Relaxed surfaces of PbTa2O6 (Amm2)

Miller indices refer to the conventional cell with roughly a = 8.0 Å, b = 5.6 Å, c = 5.6 Å. A slab's termination, or an adsorbate's site, needn't be the most stable one. Unless it was free, the lattice is the bulk crystal's, which may come from another functional.

A (100) slab (24 O, 4 Pb and 8 Ta atoms), relaxed in r2SCAN+rVV10:
36
Lattice="3.9414 0 0 0.0109 7.8828 0 0 0 30.8843" pbc="T T F"
O 1.977 6.08 7.442
Pb 3.951 7.58 7.523
O 1.954 0.185 9.025
O 0.006 1.982 9.348
O 1.954 3.875 9.265
Ta 1.964 5.729 9.286
O 3.943 6.079 9.302
Ta 2.041 1.96 9.716
O 1.994 6.025 11.311
O 2.005 1.866 11.521
Ta 2.01 6.003 13.15
O 1.986 0.002 13.545
Ta 2.026 2.043 13.488
O 1.993 3.974 13.477
O 0.029 5.889 13.463
O 0.031 1.979 13.559
Pb 0.075 4.118 15.395
O 1.99 5.885 15.434
Pb 0.07 0.177 15.49
O 1.985 1.943 15.451
O 1.991 3.944 17.34
O 0.037 5.92 17.325
O 1.987 0.033 17.407
O 0.024 1.948 17.421
Ta 2.032 5.984 17.397
Ta 2.005 2.062 17.734
O 2.011 5.807 19.363
O 1.989 2.084 19.573
Ta 2.046 5.902 21.168
O 0.011 5.923 21.536
Ta 1.959 1.787 21.598
O 3.937 2.137 21.582
O 1.96 7.816 21.619
O 1.96 4.127 21.859
O 1.971 2.139 23.442
Pb 3.946 3.638 23.361

A (100) slab (24 O, 4 Pb and 8 Ta atoms), relaxed in r2SCAN+rVV10 with the first 18 atoms held:
36
Lattice="5.5701 0 0 0 5.5778 0 0 0 28.9748" pbc="T T F"
O 2.785 0.005 11.446
O 0 2.794 11.446
Ta 2.785 0.068 13.347
Ta 0 2.857 13.347
O 1.379 1.388 13.533
O 4.191 1.388 13.533
O 1.406 4.177 13.533
O 4.164 4.177 13.533
Pb 0 0.148 15.442
O 0 2.75 15.442
Pb 2.785 2.937 15.442
O 2.785 5.539 15.442
O 1.379 1.388 17.352
O 4.191 1.388 17.352
O 1.406 4.177 17.352
O 4.164 4.177 17.352
Ta 2.785 0.068 17.538
Ta 0 2.857 17.538
Pb 0.132 0.382 7.463
Pb 2.654 3.171 7.463
O 0.338 2.687 7.552
O 2.447 5.476 7.552
O 3.965 1.623 9.258
O 4.391 4.412 9.258
Ta 2.762 0.147 9.543
O 1.096 1.111 9.501
Ta 0.023 2.935 9.543
O 1.689 3.9 9.501
O 2.785 0.006 19.437
O 0 2.795 19.437
Ta 2.785 0.031 21.307
Ta 0 2.82 21.307
O 1.39 1.298 21.622
O 4.18 1.298 21.622
O 1.395 4.087 21.622
O 4.176 4.087 21.622

A (100) slab (36 O, 6 Pb and 12 Ta atoms), relaxed in r2SCAN+rVV10 with the first 22 atoms held:
54
Lattice="3.9414 0 0 0.0109 7.8828 0 0 0 38.8765" pbc="T T F"
Pb 0.105 0.104 15.442
O 1.946 1.943 15.442
Pb 0.11 4.046 15.442
O 1.951 5.885 15.442
O 1.956 0.005 17.352
O 0.008 1.956 17.352
O 1.962 3.946 17.352
O 0.013 5.898 17.352
Ta 2.022 2.019 17.538
Ta 2.027 5.96 17.538
O 1.977 1.974 19.438
O 1.982 5.915 19.438
Ta 2.022 2.019 21.339
Ta 2.027 5.96 21.339
O 1.956 0.005 21.525
O 0.008 1.956 21.525
O 1.962 3.946 21.525
O 0.013 5.898 21.525
Pb 0.105 0.104 23.434
O 1.946 1.943 23.434
Pb 0.11 4.046 23.434
O 1.951 5.885 23.434
O 1.945 6.046 7.483
Pb 3.941 7.495 7.506
O 1.912 0.168 9.041
O 3.919 1.983 9.316
O 1.917 3.876 9.306
O 3.912 6.074 9.341
Ta 1.937 5.727 9.354
Ta 2.033 1.948 9.688
O 1.97 6.002 11.363
O 1.989 1.844 11.501
Ta 2.005 5.973 13.224
Ta 2.033 2.021 13.435
O 1.964 3.942 13.474
O 3.948 5.887 13.485
O 1.957 0.004 13.558
O 0.015 1.963 13.551
O 1.963 3.946 25.318
O 0.02 5.905 25.325
O 1.959 0.001 25.403
O 3.943 1.945 25.392
Ta 2.038 5.962 25.441
Ta 2 2.031 25.653
O 1.995 5.786 27.376
O 1.964 2.06 27.513
Ta 2.038 5.889 29.188
Ta 1.932 1.786 29.523
O 3.906 2.133 29.535
O 3.924 5.925 29.56
O 1.923 7.817 29.57
O 1.918 4.109 29.836
O 1.94 2.105 31.393
Pb 3.936 3.553 31.37
